Relaxed point defects in CoSbS (P213)

Each is one defect in a periodic cell, named by the atoms that it adds and removes. Nearby atoms may have rearranged, and its site needn't be the most stable one. Unless it was free, the lattice is the bulk crystal's, which may come from another functional.

One interstitial P atom (Co16PS16Sb16, charge +3), loosely relaxed in r2SCAN:
49
Lattice="5.8319 -5.8319 -5.8319 5.8319 5.8319 -5.8319 5.8319 -5.8319 5.8319" pbc="T T T"
Co 11.559 0.066 -11.345
S 12.298 -0.758 -9.383
Co 11.548 -2.803 -8.836
Co 8.607 -0.096 -8.601
S 9.441 -2.17 -8.047
Sb 10.891 0.75 -7.966
Sb 12.377 -2.149 -6.551
S 13.856 -5.088 -6.528
S 8.04 0.757 -6.525
Sb 6.56 3.733 -6.535
Co 8.889 -3.024 -5.963
Co 14.659 -3.012 -5.958
P 7.136 -4.341 -5.85
Co 11.779 -5.715 -5.699
Co 5.942 0.149 -5.735
S 10.969 -3.595 -5.056
Sb 9.477 -0.713 -5.072
Sb 9.553 -6.657 -5.003
S 6.6 -0.754 -3.665
Sb 8.002 2.171 -3.661
S 12.358 -6.519 -3.613
Sb 13.831 -3.643 -3.644
Sb 7.993 -3.701 -3.497
Co 5.705 -2.799 -3.01
Co 11.554 -2.765 -3
Co 8.648 -5.963 -2.787
Co 8.648 -0.109 -2.795
S 9.43 -8.035 -2.207
Sb 10.916 -5.033 -2.168
S 3.643 -2.199 -2.216
S 9.478 -2.165 -2.181
Sb 5.244 0.735 -2.23
S 2.883 0.701 -1.003
Sb 12.327 -7.857 -0.883
S 8.005 -5.113 -0.705
Sb 6.546 -2.165 -0.732
Co 3.01 -3.003 -0.102
Co 8.818 -3.033 -0.134
Co 5.922 -5.713 0.137
Sb 9.495 -6.564 0.682
S 5.111 -3.638 0.71
S 10.95 -3.619 0.695
S 10.776 -9.369 0.817
Sb 9.332 -0.795 0.786
Sb 8.012 -3.678 2.128
S 6.554 -6.522 2.243
Co 5.719 -2.811 2.775
Co 8.738 -5.974 2.912
Sb 5.095 -5.093 3.693

One interstitial P atom (Co16PS16Sb16, charge +5), loosely relaxed in r2SCAN:
49
Lattice="5.8319 -5.8319 -5.8319 5.8319 5.8319 -5.8319 5.8319 -5.8319 5.8319" pbc="T T T"
S 12.364 -0.716 -9.496
S 9.406 -2.137 -8.022
Sb 10.929 0.721 -8.016
Sb 12.483 -2.167 -6.676
S 8.074 0.789 -6.653
S 7.993 -5.05 -6.514
Co 14.681 -3.038 -5.978
Co 8.829 2.793 -5.978
Co 8.688 -2.811 -5.88
Co 5.886 -5.724 -5.733
Co 11.76 -5.718 -5.745
Co 5.916 0.094 -5.735
S 10.996 -3.654 -5.169
P 7.876 -0.764 -5.166
Sb 10.262 -1.129 -4.674
S 12.374 -6.541 -3.674
Sb 13.846 -3.643 -3.687
Sb 7.968 2.188 -3.718
Sb 7.947 -3.722 -3.628
S 6.382 -0.826 -3.491
Co 11.523 -2.744 -3.085
Co 5.709 3.043 -3.054
Co 5.681 -2.838 -3.019
Co 8.575 -0.169 -2.969
Co 8.652 -5.962 -2.832
Co 14.459 -5.933 -2.811
Co 2.859 -0.076 -2.766
S 9.427 -8.048 -2.26
Sb 10.931 -5.086 -2.234
S 9.407 -2.253 -2.185
S 3.619 -2.2 -2.201
Sb 10.9 0.755 -2.173
Sb 5.039 0.85 -2.117
Sb 12.145 -8.067 -0.858
S 8.085 -5.098 -0.758
S 8.035 0.713 -0.766
Sb 6.542 -2.189 -0.734
Sb 12.37 -2.163 -0.748
Co 8.836 -3.039 -0.117
Co 6.093 -5.68 0.03
S 10.91 -9.502 0.729
Sb 9.446 -6.582 0.75
S 5.1 -3.651 0.675
S 10.916 -3.641 0.689
Sb 9.453 -0.751 0.725
Sb 3.64 -0.734 0.713
Sb 8.016 -3.636 2.174
S 6.716 -6.485 2.31
Co 5.684 -2.838 2.718

One interstitial P atom (Co16PS16Sb16, atomic moments summing to 1.1 μB), loosely relaxed in r2SCAN:
49
Lattice="5.8319 -5.8319 -5.8319 5.8319 5.8319 -5.8319 5.8319 -5.8319 5.8319" pbc="T T T"
S 12.425 -0.772 -9.469
Co 8.689 -0.126 -8.651
S 9.526 -2.217 -8.091
Sb 12.329 -2.123 -6.621
Sb 6.613 3.548 -6.612
S 13.897 -5.105 -6.544
S 8.089 0.718 -6.533
Co 8.964 -3.021 -5.999
Co 14.506 -2.92 -6.022
Co 8.863 2.776 -5.922
Co 11.807 -5.742 -5.739
Co 5.947 0.098 -5.743
P 6.171 -3.89 -5.241
Sb 15.41 -6.538 -5.106
S 10.987 -3.647 -5.145
Sb 9.52 -0.752 -5.082
S 5.144 2.17 -5.136
S 12.414 -6.555 -3.662
Sb 8.178 -3.681 -3.662
Sb 13.707 -3.715 -3.62
S 6.609 -0.712 -3.639
Sb 8.047 2.164 -3.648
Co 5.751 3.003 -3.06
Co 5.801 -2.774 -3.011
Co 11.527 -2.82 -3.018
Co 8.682 -5.957 -2.822
Co 2.863 -0.126 -2.836
Co 8.703 -0.098 -2.798
S 9.477 -8.024 -2.201
Sb 5.125 -5.099 -2.166
Sb 10.943 -5.11 -2.181
S 9.503 -2.157 -2.168
Sb 5.148 0.722 -2.193
S 3.555 -2.194 -2.114
Sb 12.564 -7.881 -0.906
S 2.355 0.634 -0.795
S 8.039 -5.077 -0.732
Sb 6.633 -2.169 -0.726
Co 8.901 -3.001 -0.118
Co 0.294 -0.055 0.036
Co 5.933 -5.708 0.102
Sb 9.484 -6.549 0.703
S 5.157 -3.637 0.694
Sb 3.715 -0.793 0.751
S 10.219 -9.146 1.2
Sb 8.058 -3.674 2.136
S 6.558 -6.552 2.197
Co 5.781 -2.821 2.767
Sb 5.153 -5.086 3.672

One interstitial P atom (Co16PS16Sb16, charge +2, atomic moments summing to 1 μB), loosely relaxed in r2SCAN:
49
Lattice="5.8319 -5.8319 -5.8319 5.8319 5.8319 -5.8319 5.8319 -5.8319 5.8319" pbc="T T T"
S 12.393 -0.742 -9.496
S 9.476 -2.191 -8.09
Sb 10.939 0.712 -8.044
Sb 12.415 -2.17 -6.635
S 8.04 0.693 -6.553
Sb 6.604 3.645 -6.6
S 13.948 -5.075 -6.54
Co 8.878 -3.019 -6.025
Co 14.687 -3.026 -5.981
Co 8.862 2.766 -5.958
Co 5.983 -5.734 -5.74
Co 11.765 -5.702 -5.746
S 11.003 -3.63 -5.167
Sb 9.511 -0.745 -5.112
S 5.83 -0.69 -3.934
Sb 8.141 -3.756 -3.825
S 12.411 -6.546 -3.677
Sb 13.884 -3.683 -3.692
Sb 8.031 2.092 -3.671
Co 5.67 -2.816 -3.106
Co 11.63 -2.822 -3.068
Co 5.754 3.002 -3.074
P 7.427 -1.459 -3.012
Co 8.648 -5.968 -2.875
Co 14.501 -5.948 -2.84
Co 8.895 -0.082 -2.686
S 9.47 -8.045 -2.278
Sb 10.93 -5.102 -2.279
S 3.608 -2.234 -2.186
S 9.677 -2.27 -2.147
Sb 5.002 0.842 -2.117
Sb 12.407 -7.99 -0.829
S 7.991 -5.069 -0.807
S 2.22 0.699 -0.743
Sb 6.609 -2.116 -0.636
Co 8.883 -3.022 -0.135
Co 11.666 -5.699 -0.037
Co 5.938 -5.72 0.06
S 10.983 -9.5 0.645
Sb 9.316 -6.563 0.626
S 10.949 -3.637 0.644
S 5.118 -3.669 0.67
Sb 3.667 -0.792 0.696
Sb 9.531 -0.741 0.719
Sb 8.043 -3.658 2.128
S 6.567 -6.567 2.16
Co 5.778 -2.801 2.729
Co 8.614 -5.929 2.986
Sb 5.263 -5.035 3.653

One interstitial P atom (Co16PS16Sb16, charge +4, atomic moments summing to 1 μB), loosely relaxed in r2SCAN:
49
Lattice="5.8319 -5.8319 -5.8319 5.8319 5.8319 -5.8319 5.8319 -5.8319 5.8319" pbc="T T T"
Co 8.675 -0.135 -8.605
S 9.5 -2.247 -8.029
Sb 12.428 -2.179 -6.591
S 8.054 0.729 -6.569
Sb 6.615 3.642 -6.608
S 13.811 -5.018 -6.404
Co 8.853 -3.065 -5.992
Co 6.004 -5.731 -5.758
Co 5.979 0.097 -5.766
Co 11.742 -5.696 -5.723
S 10.978 -3.649 -5.174
Sb 9.5 -0.772 -5.199
Sb 9.464 -6.58 -5.074
S 5.224 2.172 -5.124
Sb 15.558 -6.536 -4.889
Sb 7.939 -3.773 -3.78
S 12.397 -6.582 -3.652
Sb 13.886 -3.709 -3.68
S 6.569 -0.728 -3.703
Sb 8.055 2.17 -3.672
S 6.593 -6.556 -3.616
Co 5.706 -2.859 -3.117
Co 11.652 -2.825 -3.094
Co 5.787 3.024 -3.041
Co 8.665 -0.166 -2.867
Co 8.674 -5.949 -2.804
Co 2.848 -0.133 -2.831
S 9.653 -2.278 -2.66
S 9.502 -8.048 -2.211
Sb 5.13 -5.107 -2.156
Sb 10.975 -5.117 -2.207
S 3.611 -2.208 -2.246
Sb 5.126 0.758 -2.223
P 8.496 -1.422 -1.144
Sb 6.12 -2.102 -0.869
Sb 12.426 -8.01 -0.791
S 2.241 0.683 -0.753
S 8.015 -5.159 -0.704
Co 8.889 -8.878 -0.133
Co 3.049 -3.045 -0.118
Co 8.939 -3.193 -0.04
Co 5.947 -5.749 0.113
S 10.976 -9.455 0.66
Sb 9.521 -6.577 0.72
S 5.138 -3.692 0.741
S 6.603 -6.559 2.18
Sb 8.017 -3.701 2.236
Co 5.747 -2.829 2.778
Sb 5.14 -5.105 3.627

One interstitial N atom (Co16NS16Sb16, charge -1), loosely relaxed in r2SCAN:
49
Lattice="5.8319 -5.8319 -5.8319 5.8319 5.8319 -5.8319 5.8319 -5.8319 5.8319" pbc="T T T"
Co 11.542 -2.74 -8.859
S 9.44 -2.174 -8.027
S 8.035 -5.101 -6.556
S 13.855 -5.077 -6.553
Sb 12.392 -2.155 -6.561
S 8.044 0.738 -6.594
Co 8.838 -3.006 -5.903
Co 5.92 -5.737 -5.745
Co 11.768 -5.712 -5.739
Co 5.926 0.097 -5.724
S 10.973 -3.654 -5.105
S 5.138 2.203 -5.109
Sb 9.468 -0.726 -4.994
S 12.411 -6.572 -3.665
Sb 7.967 -3.726 -3.697
Sb 13.889 -3.663 -3.672
Sb 7.954 2.332 -3.726
S 6.519 -6.517 -3.638
S 6.532 -0.675 -3.644
Co 11.621 -2.997 -3.002
Co 5.746 -2.8 -3.026
Co 8.464 0.192 -2.875
Co 8.653 -5.961 -2.833
Co 14.497 -5.928 -2.842
Co 2.839 -0.071 -2.813
N 9.756 -1.137 -2.749
S 9.467 -8.013 -2.213
Sb 10.968 -5.214 -2.174
Sb 5.085 -5.072 -2.157
S 3.658 -2.187 -2.217
Sb 10.881 0.72 -2.164
Sb 5.105 0.783 -2.185
S 9.622 -2.632 -2.134
Sb 12.426 -2.19 -0.771
Sb 6.603 -2.146 -0.771
Sb 12.406 -8.006 -0.748
S 8.034 -5.134 -0.711
Co 8.846 -8.837 -0.11
Co 8.87 -3.062 -0.111
Co 3.029 -2.979 -0.142
Co 5.926 -5.711 0.126
S 10.95 -9.462 0.695
Sb 9.49 -6.576 0.748
S 5.145 -3.605 0.698
Sb 9.478 -0.752 0.699
Sb 3.667 -0.726 0.716
S 6.617 -6.503 2.206
Sb 8.011 -3.656 2.186
Co 5.755 -2.805 2.796

One interstitial N atom (Co16NS16Sb16, charge +1, atomic moments summing to 1.9 μB), loosely relaxed in r2SCAN:
49
Lattice="5.8319 -5.8319 -5.8319 5.8319 5.8319 -5.8319 5.8319 -5.8319 5.8319" pbc="T T T"
S 9.518 -2.173 -8.147
Sb 12.409 -2.163 -6.584
S 7.979 0.767 -6.555
S 13.861 -5.1 -6.532
Co 9.148 -3.505 -6.054
Co 8.84 2.82 -5.917
Co 5.906 -5.738 -5.721
Co 11.77 -5.734 -5.714
Co 5.847 0.187 -5.704
N 8.117 -2.163 -5.334
Sb 15.294 -6.568 -5.093
S 5.133 -3.611 -5.1
S 11.128 -3.664 -5.044
Sb 9.406 -0.53 -5.031
S 6.541 -6.522 -3.64
S 12.384 -6.525 -3.609
Sb 7.956 -3.601 -3.629
Sb 13.864 -3.635 -3.646
S 6.498 -0.66 -3.586
S 12.366 -0.713 -3.626
Sb 8.005 2.212 -3.643
Co 11.591 -8.636 -3
Co 5.715 -2.788 -2.99
Co 11.593 -2.784 -3.007
Co 5.746 3.05 -3.05
Co 8.644 -5.931 -2.805
Co 14.466 -5.919 -2.821
Co 8.629 -0.046 -2.778
S 9.464 -8.032 -2.184
Sb 5.081 -5.079 -2.184
Sb 10.907 -5.042 -2.178
S 3.633 -2.195 -2.187
S 9.445 -2.17 -2.238
Sb 5.084 0.773 -2.171
S 2.121 0.517 -0.764
Sb 12.227 -7.848 -0.707
S 7.999 -5.104 -0.72
Sb 6.56 -2.16 -0.729
Sb 12.386 -2.177 -0.727
Co 8.851 -8.84 -0.098
Co 8.815 -3.012 -0.11
Co 5.91 -5.74 0.098
Sb 9.44 -6.557 0.739
S 5.121 -3.623 0.729
S 10.92 -3.605 0.711
Sb 3.663 -0.761 0.759
Sb 8.018 -3.651 2.188
Co 8.632 -5.952 2.999
Sb 5.093 -5.079 3.677

One interstitial N atom (Co16NS16Sb16, charge +3, atomic moments summing to 1.9 μB), loosely relaxed in r2SCAN:
49
Lattice="5.8319 -5.8319 -5.8319 5.8319 5.8319 -5.8319 5.8319 -5.8319 5.8319" pbc="T T T"
Co 11.554 -2.777 -8.879
S 9.489 -2.137 -8.193
Sb 12.417 -2.137 -6.591
S 13.853 -5.078 -6.537
S 7.997 0.722 -6.537
Sb 6.552 3.652 -6.549
Co 9.305 -3.502 -6.363
Co 8.836 2.806 -5.909
Co 5.9 -5.72 -5.712
Co 11.76 -5.689 -5.707
Co 5.888 0.154 -5.689
N 8.274 -2.435 -5.352
Sb 9.486 -6.579 -5.074
Sb 15.279 -6.557 -5.101
S 5.102 -3.611 -5.087
S 11.122 -3.64 -5.043
Sb 9.429 -0.588 -5.004
S 6.528 -6.515 -3.635
S 12.374 -6.525 -3.606
Sb 13.857 -3.618 -3.65
S 6.517 -0.676 -3.602
S 12.352 -0.699 -3.62
Sb 7.996 2.216 -3.638
Sb 7.925 -3.59 -3.498
Co 11.588 -8.629 -2.996
Co 5.689 -2.762 -2.987
Co 11.561 -2.777 -3.004
Co 8.643 -5.903 -2.829
Co 14.455 -5.903 -2.806
Co 8.607 -0.059 -2.772
S 9.462 -7.987 -2.201
Sb 5.072 -5.062 -2.173
Sb 10.92 -5.055 -2.16
S 3.62 -2.191 -2.176
S 9.444 -2.153 -2.191
Sb 5.096 0.763 -2.189
S 2.102 0.548 -0.752
Sb 12.243 -7.907 -0.681
S 7.999 -5.097 -0.711
Sb 6.537 -2.144 -0.709
Co 8.85 -8.813 -0.104
Co 8.809 -3.008 -0.119
Co 5.907 -5.735 0.104
S 5.108 -3.622 0.739
S 10.916 -3.614 0.708
Sb 9.449 -6.543 0.758
Sb 7.991 -3.659 2.157
Co 8.621 -5.938 3.035
Sb 5.076 -5.071 3.679

One interstitial N atom (Co16NS16Sb16, atomic moments summing to 1.1 μB), loosely relaxed in r2SCAN:
49
Lattice="5.8319 -5.8319 -5.8319 5.8319 5.8319 -5.8319 5.8319 -5.8319 5.8319" pbc="T T T"
S 12.348 -0.722 -9.423
Co 11.559 -2.796 -8.845
S 9.437 -2.165 -8.062
Sb 10.901 0.75 -7.996
Sb 12.357 -2.15 -6.553
S 13.857 -5.094 -6.527
S 8.013 0.729 -6.528
Sb 6.567 3.766 -6.538
N 7.351 -4.496 -5.878
Co 8.814 -2.989 -5.924
Co 14.623 -2.988 -5.921
Co 8.832 2.809 -5.92
Co 11.807 -5.74 -5.707
Co 5.921 0.118 -5.729
Co 5.779 -5.613 -5.639
Sb 15.256 -6.583 -5.069
S 10.965 -3.616 -5.055
Sb 9.467 -0.717 -5.066
Sb 7.969 -3.715 -3.682
Sb 8.001 2.178 -3.65
S 12.38 -6.532 -3.599
Sb 13.807 -3.64 -3.636
S 6.554 -0.725 -3.642
Co 5.71 -2.806 -3.028
Co 11.558 -2.773 -2.98
Co 8.662 -5.941 -2.81
Co 14.447 -5.916 -2.799
Co 2.854 -0.128 -2.846
Co 8.647 -0.089 -2.802
S 9.438 -8.022 -2.191
Sb 10.927 -5.055 -2.156
S 3.628 -2.211 -2.199
S 9.45 -2.187 -2.197
Sb 5.174 0.756 -2.189
S 2.76 0.683 -0.875
Sb 12.334 -8.013 -0.75
Sb 6.569 -2.173 -0.754
S 8.02 -5.103 -0.724
Co 8.825 -3.007 -0.116
Co 5.908 -5.711 0.119
Sb 9.474 -6.553 0.714
S 5.128 -3.631 0.714
S 10.954 -3.593 0.698
S 10.796 -9.389 0.751
Sb 3.751 -0.838 0.814
S 6.523 -6.521 2.225
Sb 8.014 -3.659 2.162
Co 5.729 -2.813 2.81
Sb 5.078 -5.069 3.688

One interstitial N atom (Co16NS16Sb16, charge +2, atomic moments summing to 1 μB), loosely relaxed in r2SCAN:
49
Lattice="5.8319 -5.8319 -5.8319 5.8319 5.8319 -5.8319 5.8319 -5.8319 5.8319" pbc="T T T"
S 12.333 -0.72 -9.41
Co 11.548 -2.789 -8.845
Co 8.626 -0.084 -8.619
S 9.43 -2.169 -8.043
Sb 10.899 0.76 -7.983
Sb 12.362 -2.147 -6.557
S 13.865 -5.089 -6.53
S 8.015 0.727 -6.531
Sb 6.57 3.753 -6.549
Co 8.779 -3.113 -5.958
N 7.361 -4.52 -5.916
Co 14.624 -2.99 -5.919
Co 8.834 2.812 -5.93
Co 11.803 -5.731 -5.699
Co 5.925 0.134 -5.731
Co 5.83 -5.577 -5.618
Sb 15.25 -6.567 -5.067
S 10.95 -3.607 -5.066
Sb 9.452 -0.739 -5.087
Sb 7.997 2.175 -3.655
S 12.382 -6.528 -3.595
Sb 7.97 -3.702 -3.592
Sb 13.815 -3.635 -3.632
S 6.558 -0.725 -3.648
Co 5.709 -2.792 -3.02
Co 11.552 -2.766 -2.995
Co 2.856 -0.102 -2.857
Co 8.654 -5.948 -2.796
Co 8.644 -0.109 -2.806
S 9.433 -8.032 -2.188
Sb 10.928 -5.049 -2.159
S 3.634 -2.2 -2.206
S 9.462 -2.184 -2.2
Sb 5.214 0.757 -2.2
S 2.758 0.636 -0.906
Sb 12.282 -7.98 -0.755
S 8.01 -5.096 -0.711
Sb 6.565 -2.168 -0.739
Co 8.837 -3.003 -0.123
Co 5.905 -5.717 0.124
Sb 9.477 -6.546 0.706
S 5.117 -3.634 0.717
S 10.956 -3.587 0.696
S 10.806 -9.367 0.769
Sb 3.766 -0.849 0.845
S 6.541 -6.523 2.225
Sb 8.01 -3.647 2.151
Co 5.725 -2.809 2.809
Sb 5.075 -5.075 3.661
